Relaxed crystal structures

CaMn2GeN4 (Cmmm), relaxed in r2SCAN:
{"group": "Cmmm", "cell": {"a": 6.246, "b": 8.696, "c": 3.039}, "sites": [["Ca", "2a", 0, 0, 0], ["Mn", "4f", 0.25, 0.25, 0.5], ["Ge", "2b", 0.5, 0, 0], ["N", "4h", 0.2833, 0, 0.5], ["N", "4i", 0, 0.2687, 0]]}

CaMn2GeN4 (I-42m), relaxed in r2SCAN:
{"group": "I-42m", "cell": {"a": 5.256, "c": 6.685}, "sites": [["Ca", "2b", 0, 0, 0.5], ["Ge", "2a", 0, 0, 0], ["Mn", "4d", 0, 0.5, 0.25], ["N", "8i", 0.2037, 0.2037, 0.1631]]}

CaMn2GeN4 (Pc), relaxed in r2SCAN:
{"group": "Pn", "cell": {"a": 6.831, "b": 5.736, "c": 5.168, "beta": 89.52}, "sites": [["Ge", "2a", 0.125, 0.8439, 0], ["Mn", "2a", 0.3726, 0.3157, -0.0043], ["Mn", "2a", 0.6198, 0.8233, -0.0098], ["Ca", "2a", 0.8689, 0.3366, -0.0249], ["N", "2a", 0.0815, 0.8534, 0.3571], ["N", "2a", 0.3934, 0.2655, 0.3515], ["N", "2a", 0.6611, 0.8528, 0.3802], ["N", "2a", 0.8462, 0.349, 0.4513]]}

CaGa2GeN4 (Pc), no spin, relaxed in r2SCAN:
{"group": "Pn", "cell": {"a": 6.589, "b": 5.788, "c": 5.286, "beta": 90.08}, "sites": [["Ge", "2a", 0.125, 0.8395, 0], ["Ga", "2a", 0.3739, 0.3127, -0.0011], ["Ga", "2a", 0.6239, 0.8453, -0.0006], ["Ca", "2a", 0.8759, 0.3387, -0.0173], ["N", "2a", 0.0959, 0.8536, 0.3482], ["N", "2a", 0.3824, 0.278, 0.3648], ["N", "2a", 0.6532, 0.868, 0.3634], ["N", "2a", 0.8656, 0.3454, 0.4394]]}

CaGa2GeN4 (I-42m), no spin, relaxed in r2SCAN:
{"group": "I-42m", "cell": {"a": 4.9, "c": 8.288}, "sites": [["Ca", "2b", 0, 0, 0.5], ["Ge", "2a", 0, 0, 0], ["Ga", "4d", 0, 0.5, 0.25], ["N", "8i", 0.2126, 0.2126, 0.1363]]}

CaMn2GeN4 (Cmcm), relaxed in r2SCAN:
{"group": "Cmcm", "cell": {"a": 2.966, "b": 10.755, "c": 11.464}, "sites": [["Ca", "4c", 0, 0.1459, 0.25], ["Mn", "8f", 0, 0.3794, 0.0359], ["Ge", "4c", 0, 0.8793, 0.25], ["N", "8f", 0, 0.2239, 0.6174], ["N", "4c", 0, 0.4783, 0.25], ["N", "4a", 0, 0, 0]]}

CaMn2GeN4 (P3121), relaxed in r2SCAN:
{"group": "P3_121", "cell": {"a": 5.183, "c": 12.674}, "sites": [["Ca", "3b", 0.5618, 0, "5/6"], ["Ge", "3a", 0.745, 0, "1/3"], ["Mn", "6c", 0.583, 0.9088, 0.0784], ["N", "6c", 0.449, 0.4978, 0.1163], ["N", "6c", 0.2253, 0.8812, 0.005]]}

CaMn2GeN4 (P1), relaxed in r2SCAN:
{"group": "P1", "cell": {"a": 5.329, "b": 5.278, "c": 22.704, "alpha": 88.26, "beta": 88.36, "gamma": 121.15}, "sites": [["Ca", "1a", 0.296, 0.625, 0.0702], ["Ca", "1a", 0.9238, 0.9009, 0.1055], ["Ca", "1a", 0.8682, 0.8583, 0.2545], ["Ca", "1a", 0.5428, 0.2221, 0.3228], ["Ca", "1a", 0.5361, 0.1811, 0.4727], ["Ca", "1a", 0.1832, 0.4851, 0.5052], ["Ge", "1a", 0.6803, 0.3075, 0.0329], ["Ge", "1a", 0.5667, 0.2341, 0.1731], ["Ge", "1a", 0.2153, 0.5505, 0.2153], ["Ge", "1a", 0.1881, 0.5169, 0.3595], ["Ge", "1a", 0.8507, 0.8358, 0.4015], ["Ge", "1a", 0.8791, 0.8214, 0.5392], ["Mn", "1a", 0.1885, 0.8052, 0.6285], ["Mn", "1a", 0.4904, 0.4494, 0.6299], ["Mn", "1a", 0.8317, 0.1421, 0.6268], ["Mn", "1a", 0.4582, 0.7593, 0.734], ["Mn", "1a", 0.7895, 0.4298, 0.7334], ["Mn", "1a", 0.1175, 0.0878, 0.7348], ["Mn", "1a", 0.7433, 0.7177, 0.84], ["Mn", "1a", 1.0776, 0.3909, 0.8392], ["Mn", "1a", 0.4204, 0.0611, 0.8392], ["Mn", "1a", 1.0517, 0.6921, 0.9432], ["Mn", "1a", 0.3533, 0.3417, 0.9476], ["Mn", "1a", 0.7088, -0.0083, 0.9461], ["N", "1a", 0.3609, 0.0037, -0.0022], ["N", "1a", 1.0026, 0.3399, 0.9902], ["N", "1a", 0.6706, 0.6375, 1.0078], ["N", "1a", 0.7831, 0.2595, 0.1053], ["N", "1a", 0.8161, 0.2769, 0.2316], ["N", "1a", 0.4738, 0.5261, 0.1598], ["N", "1a", 0.2134, 0.8785, 0.1814], ["N", "1a", 0.3689, 0.5287, 0.2868], ["N", "1a", 0.4591, 0.5339, 0.4137], ["N", "1a", 0.0641, 0.7842, 0.3424], ["N", "1a", 0.8469, 0.1823, 0.3929], ["N", "1a", 1.0293, 0.808, 0.4681], ["N", "1a", 0.5627, 0.8563, 0.5573], ["N", "1a", 0.852, 0.5015, 0.5821], ["N", "1a", 0.1759, 0.1361, 0.58], ["N", "1a", 0.7848, 0.7712, 0.6836], ["N", "1a", 0.1566, 0.4518, 0.6781], ["N", "1a", 0.4823, 0.098, 0.6818], ["N", "1a", 0.1058, 0.742, 0.7854], ["N", "1a", 0.4258, 0.4101, 0.7876], ["N", "1a", 0.7702, 0.0737, 0.7877], ["N", "1a", 0.4024, 0.6986, 0.8926], ["N", "1a", 0.7416, 0.3901, 0.8889], ["N", "1a", 1.0563, 0.0269, 0.8946]]}

CaMn2GeN4 (P1), relaxed in r2SCAN:
{"group": "P1", "cell": {"a": 5.262, "b": 5.197, "c": 38.513, "alpha": 87.59, "beta": 87.94, "gamma": 120.29}, "sites": [["Ca", "1a", 0.29, 0.63, 0.0435], ["Ca", "1a", 0.928, 0.9084, 0.053], ["Ca", "1a", 0.8427, 0.8252, 0.144], ["Ca", "1a", 0.5054, 0.1741, 0.1828], ["Ca", "1a", 0.4337, 0.0904, 0.2678], ["Ca", "1a", 0.0657, 0.3684, 0.2892], ["Ca", "1a", -0.012, 0.2699, 0.3732], ["Ca", "1a", 0.6437, 0.6029, 0.4082], ["Ca", "1a", 0.6079, 0.5518, 0.4975], ["Ca", "1a", 0.2553, 0.8702, 0.5249], ["Ge", "1a", 0.6853, 0.2929, 0.0071], ["Ge", "1a", 0.5634, 0.2235, 0.0948], ["Ge", "1a", 0.2044, 0.5359, 0.1224], ["Ge", "1a", 0.1425, 0.4759, 0.2074], ["Ge", "1a", 0.7917, 0.7821, 0.2356], ["Ge", "1a", 0.7162, 0.6795, 0.321], ["Ge", "1a", 0.3544, -0.0155, 0.3506], ["Ge", "1a", 0.2852, -0.0848, 0.436], ["Ge", "1a", -0.0656, 0.2267, 0.4608], ["Ge", "1a", -0.0533, 0.2068, 0.5435], ["Mn", "1a", 0.225, 0.1828, 0.5996], ["Mn", "1a", 0.5446, 0.8365, 0.5979], ["Mn", "1a", -0.1235, 0.5169, 0.5961], ["Mn", "1a", 0.5221, 0.1414, 0.6603], ["Mn", "1a", 0.8541, 0.8096, 0.6603], ["Mn", "1a", 0.1851, 0.4753, 0.6602], ["Mn", "1a", 0.8245, 0.1057, 0.7226], ["Mn", "1a", 0.159, 0.7726, 0.7225], ["Mn", "1a", 0.4925, 0.439, 0.7225], ["Mn", "1a", 0.1265, 0.0687, 0.7848], ["Mn", "1a", 0.4617, 0.7354, 0.7848], ["Mn", "1a", 0.7943, 0.4022, 0.7849], ["Mn", "1a", 0.4312, 0.0301, 0.8469], ["Mn", "1a", 0.7662, 0.699, 0.847], ["Mn", "1a", 0.0986, 0.3639, 0.8472], ["Mn", "1a", 0.7394, 0.012, 0.9101], ["Mn", "1a", 0.0775, 0.6635, 0.9078], ["Mn", "1a", 0.4055, 0.3267, 0.9091], ["Mn", "1a", 0.0512, -0.0023, 0.9715], ["Mn", "1a", 0.3614, 0.6529, 0.9692], ["N", "1a", 1.0247, 0.6611, 0.9964], ["N", "1a", 0.3376, 0.3056, 0.0006], ["N", "1a", 0.6827, -0.0568, 0.9946], ["N", "1a", 0.7624, 0.2503, 0.0534], ["N", "1a", 0.8051, 0.2563, 0.1302], ["N", "1a", 0.4853, 0.5318, 0.0915], ["N", "1a", 0.204, 0.8696, 0.1013], ["N", "1a", 0.3459, 0.515, 0.1652], ["N", "1a", 0.3985, 0.4909, 0.2401], ["N", "1a", 0.0295, 0.7596, 0.2007], ["N", "1a", 0.798, 0.1386, 0.2264], ["N", "1a", 0.9266, 0.7317, 0.2786], ["N", "1a", -0.0425, 0.7001, 0.356], ["N", "1a", 0.621, -0.0236, 0.3185], ["N", "1a", 0.3614, 0.327, 0.3321], ["N", "1a", 0.4918, -0.0456, 0.3939], ["N", "1a", 0.5396, -0.0637, 0.4701], ["N", "1a", 0.1656, 0.1913, 0.4267], ["N", "1a", -0.0665, 0.5763, 0.4523], ["N", "1a", 0.1006, 0.1951, 0.5015], ["N", "1a", 0.6292, 0.2464, 0.5536], ["N", "1a", -0.0842, 0.8867, 0.5709], ["N", "1a", 0.2274, 0.5175, 0.5697], ["N", "1a", 0.848, 0.1621, 0.6287], ["N", "1a", 0.2152, 0.8383, 0.6283], ["N", "1a", 0.5391, 0.4789, 0.6289], ["N", "1a", 0.1758, 0.1241, 0.6915], ["N", "1a", 0.5065, 0.7942, 0.6915], ["N", "1a", 0.8381, 0.455, 0.6921], ["N", "1a", 0.4765, 0.0867, 0.7534], ["N", "1a", 0.8086, 0.7543, 0.7533], ["N", "1a", 0.1436, 0.4208, 0.7537], ["N", "1a", 0.7777, 0.0461, 0.8159], ["N", "1a", 0.1094, 0.7183, 0.8159], ["N", "1a", 0.4524, 0.389, 0.8161], ["N", "1a", 0.069, -0.0042, 0.8781], ["N", "1a", 0.4345, 0.6803, 0.8785], ["N", "1a", 0.7521, 0.3592, 0.879], ["N", "1a", 0.3513, -0.038, 0.9372], ["N", "1a", 0.0882, 0.3272, 0.9369]]}

CaMn2GeN4 (Cmcm), relaxed in r2SCAN:
{"group": "Cmcm", "cell": {"a": 7.758, "b": 6.323, "c": 7.162}, "sites": [["Ca", "4c", 0, 0.9578, 0.25], ["Ge", "4c", 0, 0.4531, 0.25], ["Mn", "8d", 0.25, 0.25, 0], ["N", "8f", 0, 0.2594, 0.0475], ["N", "8g", 0.2066, 0.6024, 0.25]]}

CaMn2GeN4 (Pm), relaxed in r2SCAN:
{"group": "Pm", "cell": {"a": 5.514, "b": 3.086, "c": 10.569, "beta": 92.29}, "sites": [["Ge", "1a", 0.333, 0, 0.062], ["Mn", "1b", 0.8517, 0.5, 0.0753], ["Ge", "1a", 0.6434, 0, 0.3185], ["Mn", "1b", 0.1505, 0.5, 0.3148], ["Mn", "1a", -0.02, 0, 0.5828], ["Mn", "1b", 0.467, 0.5, 0.5803], ["Ca", "1a", 0.6638, 0, 0.8254], ["Ca", "1b", 0.1563, 0.5, 0.822], ["N", "1a", 0.0209, 0, -0.0136], ["N", "1b", 0.4895, 0.5, -0.0076], ["N", "1a", 0.3373, 0, 0.2364], ["N", "1b", 0.7955, 0.5, 0.263], ["N", "1a", 0.6324, 0, 0.4918], ["N", "1b", 0.1411, 0.5, 0.5003], ["N", "1a", 0.3214, 0, 0.6845], ["N", "1b", 0.8167, 0.5, 0.6862]]}

CaMn2GeN4 (Pc), relaxed in r2SCAN:
{"group": "Pa", "cell": {"a": 5.389, "b": 6.344, "c": 21.275, "beta": 84.81}, "sites": [["Ge", "2a", 0.321, 0.1304, 0.035], ["Ge", "2a", 0.6351, 0.6273, 0.1625], ["Ge", "2a", 0.2395, 0.1266, 0.2895], ["Ge", "2a", 0.544, 0.6209, 0.4165], ["Mn", "2a", 0.3335, 0.6165, 0.0392], ["Mn", "2a", 0.6252, 0.1217, 0.1644], ["Mn", "2a", 0.2477, 0.6218, 0.2902], ["Mn", "2a", 0.541, 0.1203, 0.4157], ["Mn", "2a", 0.1789, 0.12, 0.5487], ["Mn", "2a", 0.171, 0.6302, 0.5487], ["Mn", "2a", 0.7484, 0.1257, 0.795], ["Mn", "2a", 0.7509, 0.6245, 0.7952], ["Ca", "2a", 0.4626, 0.1245, 0.6709], ["Ca", "2a", 0.4666, 0.6251, 0.6696], ["Ca", "2a", 0.0391, 0.127, 0.9138], ["Ca", "2a", 0.0474, 0.6223, 0.916], ["N", "2a", 0.6602, 0.1091, 0.0022], ["N", "2a", 0.6907, 0.64, -0.0055], ["N", "2a", 0.2902, 0.1407, 0.1223], ["N", "2a", 0.3193, 0.6079, 0.1351], ["N", "2a", 0.5739, 0.107, 0.2612], ["N", "2a", 0.6138, 0.6436, 0.2493], ["N", "2a", 0.2014, 0.147, 0.3765], ["N", "2a", 0.2317, 0.6099, 0.3864], ["N", "2a", 0.5249, 0.124, 0.5071], ["N", "2a", 0.5257, 0.6288, 0.5033], ["N", "2a", 0.8221, 0.1259, 0.5995], ["N", "2a", 0.8287, 0.6247, 0.5994], ["N", "2a", 0.1008, 0.1246, 0.7486], ["N", "2a", 0.1027, 0.6255, 0.7483], ["N", "2a", 0.4022, 0.127, 0.8464], ["N", "2a", 0.4037, 0.6232, 0.8458]]}

CaMn2GeN4 (P21/c), relaxed in r2SCAN:
{"group": "P2_1/a", "cell": {"a": 5.383, "b": 6.304, "c": 10.67, "beta": 89.09}, "sites": [["Ca", "4e", 0.235, 0.1251, 0.5048], ["Mn", "4e", 0.2394, 0.1255, 0.002], ["Mn", "4e", 0.5947, 0.638, 0.2601], ["Ge", "4e", 0.5797, 0.1232, 0.2673], ["N", "4e", 0.5809, 0.1211, 0.0974], ["N", "4e", 0.5819, 0.6285, 0.0828], ["N", "4e", 0.9036, 0.1397, 0.3418], ["N", "4e", 0.9311, 0.6073, 0.3542]]}

CaMn2GeN4 (P21/c), relaxed in r2SCAN:
{"group": "P2_1/c", "cell": {"a": 25.215, "b": 5.835, "c": 5.083, "beta": 96.67}, "sites": [["Ca", "4e", 0.0423, 0.0552, 0.2723], ["Ca", "4e", 0.2708, 0.5842, 0.4284], ["Mn", "4e", 0.3157, 0.124, 0.466], ["Mn", "4e", 0.4003, 0.6301, 0.8565], ["Mn", "4e", 0.4033, 0.1218, 0.8607], ["Mn", "4e", 0.5, 0.3758, 0.7526], ["Ge", "4e", 0.1179, 0.5814, 0.2756], ["Ge", "4e", 0.1831, 0.0848, 0.3131], ["N", "4e", 0.0506, 0.0195, 0.7852], ["N", "4e", 0.1304, 0.6165, 0.9161], ["N", "4e", 0.1726, 0.1139, 0.9404], ["N", "4e", 0.2481, 0.5313, 0.9119], ["N", "4e", 0.3579, 0.1293, 0.1623], ["N", "4e", 0.3585, 0.6218, 0.166], ["N", "4e", 0.4485, 0.6263, 0.5497], ["N", "4e", 0.4491, 0.1248, 0.5517]]}

CaMn2GeN4 (I-42m), relaxed in r2SCAN+U:
{"group": "I-42m", "cell": {"a": 5.311, "c": 6.657}, "sites": [["Ca", "2b", 0, 0, 0.5], ["Ge", "2a", 0, 0, 0], ["Mn", "4d", 0, 0.5, 0.25], ["N", "8i", 0.2038, 0.2038, 0.1611]]}

CaMn2GeN4 (P21/c), relaxed in r2SCAN+U:
{"group": "P2_1/c", "cell": {"a": 25.347, "b": 5.876, "c": 5.119, "beta": 96.75}, "sites": [["Ca", "4e", 0.042, 0.0577, 0.2722], ["Ca", "4e", 0.269, 0.5872, 0.4305], ["Mn", "4e", 0.3133, 0.123, 0.4683], ["Mn", "4e", 0.3995, 0.6301, 0.8555], ["Mn", "4e", 0.4021, 0.1215, 0.8592], ["Mn", "4e", 0.4998, 0.3756, 0.7524], ["Ge", "4e", 0.1168, 0.5819, 0.2758], ["Ge", "4e", 0.1811, 0.0848, 0.3132], ["N", "4e", 0.0501, 0.0208, 0.7853], ["N", "4e", 0.1291, 0.6174, 0.9173], ["N", "4e", 0.1709, 0.115, 0.9417], ["N", "4e", 0.2454, 0.5337, 0.9112], ["N", "4e", 0.3567, 0.1292, 0.1622], ["N", "4e", 0.3571, 0.6228, 0.1681], ["N", "4e", 0.4468, 0.6264, 0.5497], ["N", "4e", 0.4475, 0.1247, 0.5517]]}
